Relaxed point defects in AsP3In4 (I-42m)

Each is one defect in a periodic cell, named by the atoms that it adds and removes. Nearby atoms may have rearranged, and its site needn't be the most stable one. Unless it was free, the lattice is the bulk crystal's, which may come from another functional.

One interstitial In atom (As6In25P18, charge +3), relaxed in r2SCAN:
49
Lattice="-2.9781 8.9342 5.9548 -8.9342 2.9781 -5.9548 -2.9781 -8.9342 5.9548" pbc="T T T"
P -8.932 0.026 -2.973
P -8.969 5.922 -2.977
In -10.353 -1.506 -1.535
In -7.462 1.54 -1.525
In -10.417 4.39 -1.544
P -8.964 -3.026 -0.024
As -5.97 0.013 0.006
P -8.921 2.999 -0.008
P -2.982 2.97 -0.004
As -5.957 5.947 0.027
P -8.921 8.907 0.018
In -7.515 -1.537 1.426
In -10.383 1.498 1.413
In -10.406 -4.457 1.53
In -1.5 -1.533 1.503
In -4.419 1.504 1.51
In -7.504 4.459 1.536
In -10.421 7.512 1.544
In -4.593 -4.233 1.738
P -9.075 -0.133 2.877
P -2.986 -0.026 2.945
P -8.918 -5.959 2.954
P -5.952 2.983 3.017
P -8.953 5.977 2.966
P -5.952 8.905 3.013
P -6.1 -2.857 3.108
P -11.75 2.873 3.095
In -7.579 1.268 4.233
In -4.33 4.718 4.22
In -4.519 -7.429 4.447
In -7.453 7.414 4.449
In -7.467 -4.544 4.491
In -10.517 -1.544 4.48
In -4.471 -1.402 4.462
In -13.344 1.459 4.523
In -10.374 4.537 4.482
As -2.99 -2.994 5.905
In -5.947 2.997 5.949
As -3.048 2.991 5.939
P -5.964 5.898 5.947
P -5.944 0.102 5.964
As -8.845 2.954 5.997
In -4.45 -4.543 7.415
In -7.455 -1.396 7.431
In -10.449 1.401 7.523
In -4.322 1.296 7.696
P -5.811 -2.841 8.783
P -5.961 2.988 8.899
As -5.965 0.004 11.899

One interstitial In atom (As6In25P18, charge -1), relaxed in r2SCAN:
49
Lattice="-2.9781 8.9342 5.9548 -8.9342 2.9781 -5.9548 -2.9781 -8.9342 5.9548" pbc="T T T"
P -8.921 -0.01 -3.018
P -5.979 2.969 -2.97
P -8.99 5.906 -3.022
In -10.385 -1.531 -1.59
In -7.481 1.488 -1.52
In -10.405 4.394 -1.52
P -8.968 -3.02 -0.06
As -5.961 -0.017 -0.003
P -8.927 2.954 -0.017
P -3.001 2.968 -0.021
As -11.909 5.896 0.003
P -8.915 8.876 0.049
As -6.025 5.957 0.061
In -7.557 -1.525 1.423
In -10.412 1.455 1.397
In -10.394 -4.453 1.503
In -1.543 -1.533 1.488
In -4.467 1.539 1.516
In -10.388 7.41 1.524
In -7.497 4.398 1.559
In -4.622 -4.156 1.8
P -9.126 -0.159 2.845
P -3.008 -0.009 2.956
P -5.936 2.998 3.033
P -8.911 5.95 3.019
P -6.225 -2.784 3.165
P -11.636 2.802 3.16
In -7.636 1.306 4.241
In -4.226 4.732 4.241
In -4.47 -7.39 4.432
In -10.539 -1.546 4.444
In -7.519 -4.512 4.521
In -4.571 -1.352 4.475
In -13.292 1.438 4.51
In -10.342 4.502 4.532
In -7.377 7.414 4.46
As -3.007 -2.978 5.816
P -5.958 5.91 5.95
P -5.963 0.153 5.971
In -5.916 3.028 5.984
As -8.868 3.003 6.062
In -4.444 -4.511 7.364
In -7.421 -1.371 7.393
In -10.446 1.459 7.489
In -4.263 1.236 7.746
P -5.739 -2.781 8.713
P -8.918 0.004 8.947
P -5.963 2.978 8.871
As -5.949 -0.017 11.89

One interstitial In atom (As6In25P18, charge -3), loosely relaxed in r2SCAN:
49
Lattice="-2.9781 8.9342 5.9548 -8.9342 2.9781 -5.9548 -2.9781 -8.9342 5.9548" pbc="T T T"
P -8.979 0.033 -3.081
In -7.392 1.479 -1.672
In -10.426 -1.398 -1.566
In -10.408 4.499 -1.467
P -8.764 2.967 -0.184
P -8.98 -2.916 -0.071
As -5.926 0.037 -0.075
P -8.861 8.701 0.199
As -11.467 4.607 0.92
In -10.982 7.315 1.006
In -10.513 1.821 1.308
In -7.533 -1.424 1.418
In -4.532 1.686 1.447
In -7.533 4.537 1.442
In -10.408 -4.369 1.487
In -1.603 -1.367 1.577
P -9.084 0.102 2.718
P -9.083 6.067 2.841
P -8.881 -5.898 2.87
P -6.034 -2.881 2.892
P -3.061 0.183 2.939
P -5.931 3.214 2.928
P -11.937 -2.901 2.96
P -2.987 5.952 3.008
P -11.628 2.588 3.476
In -7.527 1.57 4.082
In -4.587 -1.32 4.329
In -7.486 7.419 4.29
In -4.477 -7.369 4.38
In -7.42 -4.425 4.404
In -10.401 -1.35 4.37
In -10.372 4.567 4.444
In -13.336 1.169 4.745
In -4.275 4.616 4.843
P -6.175 0.108 5.674
P -5.935 -5.888 5.89
As -8.899 -2.878 5.912
As -3.075 -2.842 5.867
As -8.812 3.033 5.911
P -6.01 6.189 5.938
As -2.981 -8.914 5.961
In -5.017 2.365 6.316
In -10.398 1.517 7.348
In -4.513 -4.409 7.439
In -7.411 4.673 7.423
In -7.363 -1.336 7.487
In -5.015 0.356 8.557
P -5.975 3.099 8.842
P -8.959 0.083 8.906

One interstitial In atom (As6In25P18, charge +2, atomic moments summing to 0.6 μB), relaxed in r2SCAN:
49
Lattice="-2.9781 8.9342 5.9548 -8.9342 2.9781 -5.9548 -2.9781 -8.9342 5.9548" pbc="T T T"
P -8.928 0.018 -2.985
P -8.965 5.924 -2.985
In -10.364 -1.512 -1.549
In -7.467 1.526 -1.522
In -10.403 4.395 -1.534
P -8.968 -3.019 -0.033
As -5.966 0.003 0.004
P -8.918 2.986 -0.005
P -2.985 2.973 -0.004
As -5.974 5.954 0.04
P -8.921 8.904 0.028
In -7.522 -1.537 1.429
In -10.393 1.485 1.413
In -10.402 -4.455 1.523
In -1.514 -1.529 1.502
In -4.433 1.513 1.512
In -7.5 4.444 1.546
In -10.405 7.487 1.541
In -4.61 -4.236 1.727
P -9.083 -0.138 2.868
P -8.929 -5.958 2.968
P -2.987 -0.015 2.952
P -5.949 2.983 3.015
P -8.944 5.969 2.987
P -5.949 8.921 3.005
P -6.116 -2.851 3.11
P -11.739 2.86 3.097
In -7.598 1.282 4.242
In -4.306 4.703 4.241
In -4.504 -7.415 4.445
In -7.477 -4.53 4.499
In -10.519 -1.536 4.475
In -4.495 -1.395 4.459
In -13.331 1.454 4.518
In -10.384 4.525 4.489
In -7.428 7.416 4.451
As -2.992 -2.99 5.88
As -2.996 2.974 5.946
P -5.948 0.097 5.959
As -8.889 2.966 5.998
In -5.946 2.995 5.955
P -5.961 5.912 5.951
In -4.447 -4.53 7.408
In -7.441 -1.391 7.427
In -10.452 1.423 7.511
In -4.307 1.29 7.684
P -5.805 -2.836 8.781
P -5.959 2.985 8.9
As -5.961 -0.001 11.899

One interstitial In atom (As6In25P18, charge -2, atomic moments summing to 0.5 μB), loosely relaxed in r2SCAN:
49
Lattice="-2.9781 8.9342 5.9548 -8.9342 2.9781 -5.9548 -2.9781 -8.9342 5.9548" pbc="T T T"
P -8.941 0.047 -3.053
In -10.432 -1.426 -1.585
In -7.425 1.535 -1.616
In -10.552 4.642 -1.477
P -8.918 3.005 -0.215
P -8.986 -2.944 -0.094
As -5.965 0.022 -0.077
P -8.916 8.773 0.137
As -11.359 4.947 0.996
In -10.386 1.615 1.34
In -7.529 -1.48 1.411
In -4.529 1.61 1.426
In -7.592 4.523 1.351
In -10.441 -4.366 1.477
In -1.55 -1.393 1.532
In -10.459 7.321 1.57
P -9.021 0.021 2.809
P -6.085 3.092 2.768
P -8.929 -5.876 2.897
P -11.966 -2.904 2.941
P -6.018 -2.887 2.891
P -3.04 0.15 2.921
P -3.03 5.956 2.985
P -8.845 5.981 3.059
P -11.719 2.675 3.215
In -7.516 1.54 4.189
In -4.562 -1.333 4.324
In -4.527 -7.317 4.405
In -7.435 -4.413 4.393
In -10.449 -1.411 4.376
In -4.5 4.375 4.382
In -10.426 4.502 4.424
In -7.344 7.472 4.431
In -13.338 1.219 4.613
P -6.033 0.168 5.74
P -5.991 -5.87 5.912
As -8.914 -2.874 5.917
As -3.057 -2.879 5.852
As -8.892 3.008 5.927
P -5.884 6.074 5.902
In -4.907 2.52 6.388
In -4.527 -4.404 7.433
In -10.462 1.519 7.412
In -7.433 4.678 7.372
In -7.373 -1.305 7.46
In -5.182 0.43 8.565
P -6.017 3.129 8.835
P -8.976 0.104 8.906
As -5.953 0.03 11.868

One interstitial In atom (As6In25P18, charge -4, atomic moments summing to 0.5 μB), loosely relaxed in r2SCAN:
49
Lattice="-2.9781 8.9342 5.9548 -8.9342 2.9781 -5.9548 -2.9781 -8.9342 5.9548" pbc="T T T"
As -8.947 3.011 -5.92
P -8.984 0.07 -3.06
In -7.43 1.56 -1.658
In -10.444 -1.388 -1.58
In -10.621 4.702 -1.373
P -8.861 3.062 -0.228
P -8.981 -2.937 -0.138
As -5.93 0.056 -0.123
P -8.864 8.674 0.246
In -10.959 7.276 1.107
As -11.54 4.544 1.183
In -10.546 1.845 1.299
In -7.524 -1.439 1.359
In -4.539 1.675 1.433
In -7.541 4.553 1.394
In -10.392 -4.334 1.491
In -1.63 -1.369 1.583
P -9.057 0.091 2.672
P -9.032 6.098 2.837
P -8.867 -5.887 2.856
P -6.029 -2.873 2.855
P -5.964 3.204 2.878
P -11.939 -2.902 2.968
P -3.078 0.202 2.955
P -3.019 5.955 2.985
P -11.415 2.254 3.683
In -7.555 1.582 4.078
In -10.417 -1.31 4.346
In -4.608 -1.313 4.315
In -10.454 4.537 4.28
In -7.428 7.429 4.289
In -4.454 -7.36 4.372
In -7.409 -4.41 4.389
In -13.434 1.093 4.806
In -4.194 4.441 4.769
P -6.182 0.131 5.67
P -5.936 -5.88 5.883
As -8.893 -2.85 5.884
As -3.092 -2.837 5.854
As -8.831 3.098 5.872
P -5.93 6.142 5.884
In -5.045 2.342 6.405
In -10.377 1.534 7.307
In -4.503 -4.407 7.448
In -7.4 4.7 7.386
In -7.334 -1.318 7.466
In -4.771 0.315 8.65
P -6.002 3.12 8.829
P -8.924 0.101 8.882

One interstitial As atom (As7In24P18, charge +1), relaxed in r2SCAN:
49
Lattice="-2.9781 8.9342 5.9548 -8.9342 2.9781 -5.9548 -2.9781 -8.9342 5.9548" pbc="T T T"
P -8.966 0.048 -2.973
In -10.447 4.384 -2.568
In -7.56 1.628 -1.553
In -10.345 -1.509 -1.475
As -10.928 3.721 -0.183
As -6.074 -0.016 -0.144
P -8.832 -2.954 -0.032
As -11.798 0.089 -0.011
As -5.888 5.896 0.074
P -8.901 8.917 0.06
P -8.81 2.904 0.341
As -11.838 5.97 0.272
In -1.48 -1.675 1.32
In -4.6 1.559 1.263
In -10.266 -4.434 1.407
In -7.411 -1.529 1.546
In -7.337 4.469 1.703
In -10.277 7.545 1.684
In -10.3 1.348 1.771
P -3.19 -0.177 2.481
P -11.772 -2.85 2.769
P -8.916 -5.918 2.979
P -5.853 -2.934 2.994
P -5.885 2.852 3.026
P -5.915 8.917 3.012
P -11.858 2.942 3.064
P -8.873 5.947 3.064
P -8.853 -0.158 3.158
In -7.359 -4.45 4.394
In -4.381 -1.347 4.448
In -4.338 4.337 4.382
In -4.5 -7.418 4.483
In -13.327 1.433 4.492
In -7.371 1.406 4.549
In -10.382 4.454 4.489
In -7.341 7.392 4.488
In -10.454 -1.563 4.594
P -5.885 5.777 5.844
P -5.952 -5.915 5.928
P -5.87 0.004 6.036
As -8.888 2.949 6.022
As -14.857 2.977 5.952
In -4.468 -4.38 7.337
In -7.358 -1.465 7.508
In -10.423 1.443 7.523
In -7.359 4.493 7.498
In -4.531 1.459 7.655
P -5.888 -3.003 8.947
P -5.965 3.009 9.037

One interstitial As atom (As7In24P18, charge +3), relaxed in r2SCAN:
49
Lattice="-2.9781 8.9342 5.9548 -8.9342 2.9781 -5.9548 -2.9781 -8.9342 5.9548" pbc="T T T"
P -8.981 -0.048 -3.025
P -5.969 2.964 -2.989
In -10.294 4.37 -1.61
In -7.42 1.554 -1.465
In -10.406 -1.515 -1.309
P -8.899 -2.995 0.043
As -5.956 -0.043 0.012
P -8.961 2.959 0.002
As -11.914 5.957 0.03
As -5.979 5.951 -0.004
In -10.381 -4.418 1.538
In -1.513 -1.3 1.499
In -10.39 1.509 1.543
In -4.447 1.547 1.472
In -7.473 4.428 1.483
In -10.206 7.465 1.521
In -7.5 -1.507 1.551
P -5.992 2.946 2.937
P -6.011 -2.959 3.02
P -11.907 -2.948 2.968
P -8.936 0.012 2.984
P -3.031 0.05 2.996
P -11.89 2.95 3.014
P -8.899 5.91 3.007
In -4.496 4.49 4.252
In -10.432 -1.455 4.437
In -4.502 -1.476 4.435
In -13.364 1.429 4.447
In -7.413 1.451 4.438
In -7.43 7.48 4.376
In -4.561 -7.438 4.476
In -7.464 -4.505 4.455
In -10.471 4.505 4.451
P -5.967 -5.93 5.937
P -11.882 0.01 5.932
P -5.976 -0.029 5.916
As -8.966 2.946 5.913
As -14.833 3.038 5.903
As -3.016 -2.939 6.001
P -5.912 5.921 6.022
In -7.415 -1.48 7.426
As -4.474 4.476 7.426
In -4.51 -4.51 7.462
In -4.499 1.269 7.474
In -10.463 1.462 7.465
In -7.633 4.51 7.468
P -5.933 -2.952 8.895
P -8.902 0.005 8.889
P -5.911 3.031 8.88

One interstitial As atom (As7In24P18, charge -1), loosely relaxed in r2SCAN:
49
Lattice="-2.9781 8.9342 5.9548 -8.9342 2.9781 -5.9548 -2.9781 -8.9342 5.9548" pbc="T T T"
P -8.988 -0.072 -3.09
In -7.442 1.541 -1.914
In -10.566 4.409 -1.764
In -10.424 -1.475 -1.506
P -8.397 3.63 -0.932
As -6.062 0.101 -0.096
P -8.984 -2.925 -0.007
As -0.057 0.01 0.044
P -8.923 8.896 0.007
As -11.824 5.831 0.064
As -6.011 5.812 0.128
As -8.403 2.267 0.944
In -4.523 1.599 1.401
In -10.402 -4.415 1.508
In -1.592 -1.532 1.503
In -7.564 -1.409 1.493
In -10.345 7.421 1.506
In -10.641 1.465 1.779
In -7.413 4.42 1.934
P -8.761 -5.96 2.738
P -3.157 -0.026 2.826
P -11.988 -2.921 2.852
P -6.046 -2.931 2.936
P -2.953 5.941 3.016
P -9.049 -0.126 3.133
P -12.08 3.05 3.107
P -8.944 6.037 3.101
P -5.745 2.941 3.172
In -4.506 -7.405 4.427
In -7.477 -4.501 4.404
In -4.596 -1.42 4.403
In -7.403 1.408 4.389
In -10.522 -1.66 4.535
In -13.427 1.439 4.54
In -10.501 4.542 4.467
In -7.401 7.5 4.525
In -4.341 4.463 4.587
As -8.882 3.007 5.846
P -5.969 -5.918 5.894
As -3.018 -2.875 5.898
P -5.952 5.934 5.924
P -6.006 -0.022 5.993
In -10.303 1.414 7.334
In -4.513 -4.42 7.377
In -7.431 -1.541 7.48
In -4.588 1.48 7.483
In -7.47 4.548 7.45
P -8.899 -0.018 8.918
P -6.01 3.04 8.928

One interstitial As atom (As7In24P18, charge -3), relaxed in r2SCAN:
49
Lattice="-2.9781 8.9342 5.9548 -8.9342 2.9781 -5.9548 -2.9781 -8.9342 5.9548" pbc="T T T"
P -8.655 0.165 -2.742
In -10.4 -1.576 -1.707
In -10.168 4.298 -1.669
In -7.262 1.674 -1.388
As -11.749 5.738 -0.324
P -8.905 -2.973 -0.083
As -11.883 -0.037 -0.041
P -8.838 2.996 0.046
As -5.904 0.078 0.103
P -3.029 2.944 0.118
As -11.918 11.726 0.137
In -10.321 -4.465 1.411
In -10.622 7.493 1.388
In -7.463 -1.526 1.478
In -10.396 1.538 1.466
In -1.554 -1.811 1.551
In -7.451 4.476 1.563
In -4.413 1.519 1.701
P -9.093 5.978 2.797
P -11.79 -2.989 2.881
P -11.937 3.016 2.914
P -6.066 8.946 2.905
P -8.822 -5.863 2.965
P -5.886 -2.931 2.975
P -2.886 -0.104 2.955
P -8.937 0.005 2.959
P -3.008 5.932 3.008
P -5.977 3.011 3.066
In -7.718 7.55 4.202
In -10.442 -1.458 4.443
In -13.371 1.485 4.393
In -10.429 4.499 4.374
In -7.294 -4.467 4.452
In -4.464 -1.403 4.491
In -7.444 1.462 4.466
In -4.597 4.569 4.63
In -4.688 -7.706 4.7
P -6.282 6.236 5.664
P -11.936 0.005 5.918
As -8.901 3.059 5.943
As -8.895 -2.976 5.953
P -5.958 0.042 5.986
In -10.45 1.52 7.384
As -4.585 4.426 7.44
In -4.479 -4.493 7.486
In -7.41 -1.435 7.503
In -4.561 1.645 7.498
In -7.258 4.514 7.506
P -6.262 2.664 9.26

One interstitial As atom (As7In24P18, charge +2, atomic moments summing to 0.5 μB), loosely relaxed in r2SCAN:
49
Lattice="-2.9781 8.9342 5.9548 -8.9342 2.9781 -5.9548 -2.9781 -8.9342 5.9548" pbc="T T T"
P -8.922 -0.025 -2.989
P -8.931 5.945 -2.983
In -7.395 1.584 -1.456
In -10.351 4.41 -1.528
In -10.418 -1.537 -1.357
P -8.906 -3.004 0.027
As -5.965 -0.051 0.008
P -8.947 2.951 -0.004
P -2.982 2.965 -0.01
As -11.901 5.942 0.006
As -5.97 5.939 -0.003
In -10.379 -4.428 1.537
In -7.507 -1.526 1.544
In -1.51 -1.237 1.506
In -10.389 1.512 1.534
In -4.448 1.524 1.481
In -7.469 4.411 1.49
In -10.254 7.435 1.494
P -5.981 2.94 2.947
P -8.918 -5.966 2.958
P -6.003 -2.966 3.015
P -8.939 -0.001 2.981
P -3.033 0.041 3.014
P -11.907 2.959 2.986
P -8.911 5.896 2.996
In -4.48 4.469 4.305
In -7.465 7.494 4.336
In -4.53 -7.437 4.444
In -10.439 -1.48 4.426
In -13.348 1.406 4.424
In -7.404 1.431 4.437
In -10.475 4.48 4.445
In -7.436 -4.516 4.466
In -4.504 -1.486 4.45
P -11.879 -0.008 5.932
P -5.958 -0.018 5.937
As -8.957 2.938 5.91
As -14.815 3.018 5.891
As -3.006 -2.962 5.996
P -5.956 5.96 5.968
In -7.405 -1.482 7.429
In -4.503 -4.538 7.464
In -10.452 1.448 7.452
In -4.506 1.375 7.476
In -7.603 4.488 7.479
As -4.534 4.776 7.472
P -5.937 -2.976 8.895
P -8.907 -0.009 8.889
P -5.966 2.994 8.921

One interstitial As atom (As7In24P18, charge -2, atomic moments summing to 0.6 μB), loosely relaxed in r2SCAN:
49
Lattice="-2.9781 8.9342 5.9548 -8.9342 2.9781 -5.9548 -2.9781 -8.9342 5.9548" pbc="T T T"
P -8.68 0.163 -2.785
In -10.205 4.382 -1.656
In -10.383 -1.543 -1.597
In -7.255 1.695 -1.463
As -11.795 5.788 -0.22
P -8.888 -2.976 -0.073
As -11.896 -0.013 -0.024
As -5.905 0.062 0.034
P -8.851 3.002 -0.004
P -3.04 2.975 0.086
As -11.947 11.756 0.109
In -10.35 -4.444 1.399
In -10.546 7.491 1.445
In -7.45 -1.512 1.465
In -10.37 1.541 1.46
In -7.455 4.462 1.526
In -1.573 -1.776 1.576
In -4.429 1.513 1.637
P -9.033 5.971 2.839
P -8.818 -5.831 2.929
P -11.804 -2.962 2.873
P -8.921 0.008 2.946
P -11.911 2.989 2.936
P -5.888 -2.911 2.97
P -2.9 -0.055 2.958
P -5.982 2.989 3.023
P -3.015 5.931 2.999
In -7.596 7.512 4.238
In -7.314 -4.435 4.434
In -10.441 -1.438 4.426
In -13.389 1.48 4.399
In -10.419 4.502 4.375
In -4.454 -1.394 4.476
In -7.427 1.453 4.454
In -4.578 4.509 4.581
In -4.732 -7.687 4.677
P -6.198 6.139 5.728
As -8.91 -2.965 5.937
P -11.94 0.005 5.912
As -8.904 3.03 5.929
P -5.954 0.027 5.978
In -10.468 1.517 7.374
In -4.494 -4.484 7.476
In -7.41 -1.449 7.485
In -4.566 1.552 7.541
In -7.336 4.474 7.531
As -4.665 4.333 7.64
P -9.029 0.015 8.83
P -6.223 2.671 9.27

One interstitial P atom (As6In24P19, charge +1), relaxed in r2SCAN:
49
Lattice="-2.9781 8.9342 5.9548 -8.9342 2.9781 -5.9548 -2.9781 -8.9342 5.9548" pbc="T T T"
P -9.026 -0.093 -3.052
P -5.971 2.98 -2.99
In -7.508 1.511 -1.58
In -10.434 -1.557 -1.48
In -10.373 4.501 -1.509
As -5.986 -0.051 -0.073
P -8.93 -2.974 0.003
P -9.003 2.936 -0.043
P -3.004 2.968 -0.012
As -5.983 5.935 0.002
As -11.95 5.956 0.131
In -4.503 1.509 1.437
In -10.376 -4.406 1.517
In -7.479 -1.521 1.509
In -10.441 1.513 1.545
In -7.518 4.385 1.453
In -1.606 -1.175 1.603
In -10.103 7.378 1.601
P -6.06 2.883 2.907
P -11.914 -2.957 2.96
P -5.989 -2.978 2.991
P -8.937 -0.003 2.96
P -5.942 8.916 2.979
P -3.114 0.125 3.086
P -11.975 2.89 3.063
P -8.847 5.828 3.093
In -4.552 4.398 4.205
In -4.519 -7.396 4.428
In -7.443 -4.507 4.448
In -10.428 -1.468 4.418
In -4.551 -1.489 4.482
In -7.459 1.42 4.482
In -10.508 4.43 4.484
In -7.324 7.393 4.476
In -13.473 1.327 4.565
As -2.978 -8.866 5.954
As -2.992 -2.983 5.952
P -11.845 -0.03 5.976
P -5.975 -0.008 5.975
As -8.938 2.971 5.983
P -5.874 5.888 6.094
P -3.777 5.22 6.77
In -4.505 -4.515 7.427
In -7.432 -1.47 7.453
In -10.436 1.461 7.495
In -7.453 4.483 7.523
In -4.533 1.381 7.559
P -5.966 -3.007 8.887
P -5.976 2.969 8.945

One interstitial P atom (As6In24P19, charge +3), relaxed in r2SCAN:
49
Lattice="-2.9781 8.9342 5.9548 -8.9342 2.9781 -5.9548 -2.9781 -8.9342 5.9548" pbc="T T T"
P -9.003 -0.009 -3.055
In -7.494 1.526 -1.742
In -10.413 4.521 -1.589
In -10.414 -1.501 -1.54
P -8.974 -2.976 -0.063
As -0.062 0.025 -0.03
As -6.034 0.082 0.055
P -8.847 2.904 0.115
In -10.422 -4.427 1.435
In -1.554 -1.509 1.449
P -7.505 1.577 1.429
In -10.439 7.528 1.428
In -7.496 -1.669 1.491
In -10.654 1.547 1.504
In -4.275 1.524 1.499
In -7.49 4.725 1.471
P -8.859 0.138 2.837
P -6.095 2.906 2.828
P -8.944 -5.899 2.907
P -11.896 -2.945 2.911
P -3.031 5.963 2.937
P -5.96 -2.978 2.989
P -2.96 -0.024 2.993
P -12.004 3.024 2.998
P -9.026 6.046 2.972
In -7.385 7.419 4.343
In -4.511 -7.38 4.405
In -7.437 -4.503 4.419
In -10.519 -1.409 4.412
In -4.545 -1.427 4.432
In -13.466 1.478 4.434
In -10.485 4.504 4.409
In -4.514 4.543 4.428
In -7.454 1.489 4.609
P -5.959 -5.922 5.91
As -3.04 -2.991 5.894
As -8.904 -2.872 5.853
P -11.95 0.058 5.9
As -3.022 2.96 5.925
P -6.031 5.968 5.917
P -5.95 0.014 5.973
As -8.996 3.042 5.97
In -4.54 -4.477 7.444
In -10.495 1.475 7.429
In -7.435 -1.41 7.466
In -4.553 1.498 7.482
In -7.441 4.515 7.473
P -8.965 0.058 8.897
P -5.986 3.021 8.915

One interstitial P atom (As6In24P19, charge -1), loosely relaxed in r2SCAN:
49
Lattice="-2.9781 8.9342 5.9548 -8.9342 2.9781 -5.9548 -2.9781 -8.9342 5.9548" pbc="T T T"
P -8.987 -0.078 -3.108
In -7.457 1.541 -1.92
In -10.577 4.417 -1.771
In -10.417 -1.474 -1.512
P -8.44 3.585 -0.891
As -6.087 0.131 -0.086
P -8.974 -2.92 -0.006
As -0.045 0.01 0.027
P -8.923 8.893 0
As -11.834 5.834 0.058
As -6.041 5.785 0.14
P -8.42 2.362 0.908
In -4.524 1.613 1.397
In -10.399 -4.41 1.497
In -1.586 -1.528 1.491
In -7.552 -1.408 1.5
In -10.342 7.41 1.496
In -10.544 1.483 1.761
In -7.432 4.38 1.969
P -8.771 -5.955 2.742
P -3.159 -0.026 2.813
P -11.985 -2.927 2.853
P -6.039 -2.935 2.942
P -2.955 5.938 3.012
P -9.028 -0.126 3.142
P -12.04 3.035 3.088
P -8.944 6.038 3.106
P -5.747 2.927 3.188
In -4.507 -7.404 4.421
In -7.484 -4.498 4.409
In -4.58 -1.424 4.407
In -7.39 1.393 4.416
In -10.517 -1.662 4.535
In -13.412 1.44 4.518
In -10.498 4.542 4.471
In -7.426 7.523 4.536
In -4.352 4.476 4.588
P -5.96 -5.907 5.892
As -2.98 -2.858 5.906
As -8.881 3.003 5.853
P -5.966 5.948 5.92
P -6 -0.042 6.01
In -10.315 1.416 7.337
In -4.496 -4.41 7.375
In -7.454 -1.557 7.48
In -4.575 1.465 7.49
In -7.464 4.544 7.452
P -8.91 -0.017 8.921
P -5.999 3.033 8.927

One interstitial P atom (As6In24P19, charge -3), relaxed in r2SCAN:
49
Lattice="-2.9781 8.9342 5.9548 -8.9342 2.9781 -5.9548 -2.9781 -8.9342 5.9548" pbc="T T T"
P -8.856 0.116 -2.965
P -8.959 5.97 -2.966
In -7.39 1.594 -1.489
In -10.42 4.464 -1.475
In -10.248 -1.303 -1.358
P -8.914 3.02 0.027
P -8.955 -2.861 0.119
As -6.053 0.001 0.148
As -11.866 0.087 0.079
As -5.954 6.022 0.085
In -1.468 -1.538 1.415
In -10.403 -4.445 1.512
In -4.435 1.555 1.537
In -10.409 7.548 1.467
In -10.372 1.599 1.602
In -7.483 4.477 1.595
In -7.492 -1.523 1.714
P -5.888 -3.11 2.923
P -2.868 0.016 2.88
P -12.063 3.036 2.857
P -8.857 -5.915 2.976
P -5.994 2.962 3.047
P -9.066 5.985 2.956
P -8.97 0.042 3.095
P -6.246 8.665 3.31
In -4.52 -7.417 4.233
In -4.311 -1.597 4.223
In -10.78 4.68 4.291
In -13.333 1.474 4.416
In -4.502 4.548 4.414
In -7.411 -4.425 4.505
In -10.493 -1.458 4.495
In -7.475 1.476 4.688
In -7.636 7.2 4.707
P -5.767 -0.235 5.635
As -9.259 3.229 5.688
P -5.943 -5.965 5.926
P -11.883 0.074 5.978
As -3.047 2.988 5.975
P -5.996 5.808 6.068
In -4.517 -4.462 7.444
P -7.521 1.441 7.436
In -4.781 1.442 7.386
In -7.435 -1.21 7.504
In -10.238 1.446 7.519
In -7.43 4.165 7.474
P -5.981 -2.91 8.897
P -5.7 3.17 9.177
As -5.952 0.03 11.827

One interstitial P atom (As6In24P19, charge +2, atomic moments summing to 0.5 μB), relaxed in r2SCAN:
49
Lattice="-2.9781 8.9342 5.9548 -8.9342 2.9781 -5.9548 -2.9781 -8.9342 5.9548" pbc="T T T"
P -9.042 -0.112 -3.119
In -7.492 1.536 -1.595
In -10.453 -1.576 -1.497
In -10.384 4.54 -1.508
As -6.003 -0.073 -0.087
P -9.026 2.937 -0.061
As -11.917 -5.904 0.026
P -8.94 -2.973 -0.01
P -3.014 2.972 -0.007
As -5.965 5.935 -0.005
In -4.529 1.515 1.407
In -7.505 4.369 1.415
In -10.387 -4.395 1.522
In -7.495 -1.53 1.512
In -10.444 1.506 1.542
In -10.031 7.348 1.645
In -1.648 -1.108 1.668
P -6.102 2.845 2.89
P -2.984 5.918 2.945
P -8.941 -5.942 2.953
P -5.973 -2.973 2.971
P -11.919 -2.942 2.965
P -8.949 -0.009 2.959
P -5.937 8.898 2.994
P -3.171 0.175 3.124
P -11.976 2.893 3.054
P -8.817 5.767 3.121
In -4.587 4.36 4.137
In -7.425 -4.499 4.434
In -10.425 -1.47 4.427
In -4.543 -7.424 4.47
In -4.572 -1.494 4.498
In -7.482 1.396 4.493
In -10.518 4.404 4.508
In -7.317 7.379 4.469
In -13.462 1.334 4.562
As -2.987 -2.981 5.939
P -11.839 -0.03 5.988
P -5.983 -0.007 5.987
As -8.927 2.964 5.998
As -3.056 3.061 6.112
P -5.792 5.864 6.121
P -3.611 5.395 6.618
In -4.503 -4.514 7.421
In -7.427 -1.481 7.466
In -10.426 1.453 7.514
In -7.426 4.456 7.543
In -4.558 1.389 7.573
P -6 2.931 8.978

One interstitial P atom (As6In24P19, charge -2, atomic moments summing to 0.5 μB), loosely relaxed in r2SCAN:
49
Lattice="-2.9781 8.9342 5.9548 -8.9342 2.9781 -5.9548 -2.9781 -8.9342 5.9548" pbc="T T T"
P -8.962 5.953 -2.95
P -8.869 0.057 -2.933
In -7.395 1.543 -1.467
In -10.396 4.432 -1.458
In -10.247 -1.434 -1.365
P -8.901 2.985 0.043
P -2.98 2.964 0.005
P -8.918 -2.917 0.149
As -11.821 -0.005 0.098
As -5.986 -0.023 0.119
As -5.98 5.997 0.06
In -10.42 -4.458 1.53
In -1.481 -1.547 1.499
In -10.372 7.569 1.477
In -4.425 1.524 1.568
In -10.364 1.567 1.603
In -7.486 4.461 1.592
In -7.441 -1.521 1.691
P -12.068 3.02 2.841
P -8.889 -5.931 2.991
P -5.89 -3.078 2.993
P -2.909 -0.016 2.966
P -5.967 2.974 3.039
P -9.015 6.008 2.965
P -8.939 0.028 3.08
P -6.17 8.745 3.197
In -10.82 4.723 4.207
In -4.543 -7.411 4.306
In -4.321 -1.615 4.388
In -13.375 1.489 4.415
In -4.475 4.534 4.431
In -7.423 -4.458 4.507
In -10.486 -1.457 4.477
In -7.479 1.524 4.605
In -7.507 7.231 4.662
As -9.252 3.312 5.628
P -5.821 -0.179 5.746
P -11.889 0.087 5.939
As -2.993 3.001 5.975
P -5.951 5.821 6.076
P -7.686 1.646 7.247
In -10.33 1.529 7.436
In -4.721 1.497 7.366
In -4.521 -4.481 7.477
In -7.466 -1.263 7.463
In -7.469 4.276 7.461
P -5.993 -2.916 8.894
P -5.769 3.092 9.132
As -5.981 0.013 11.873
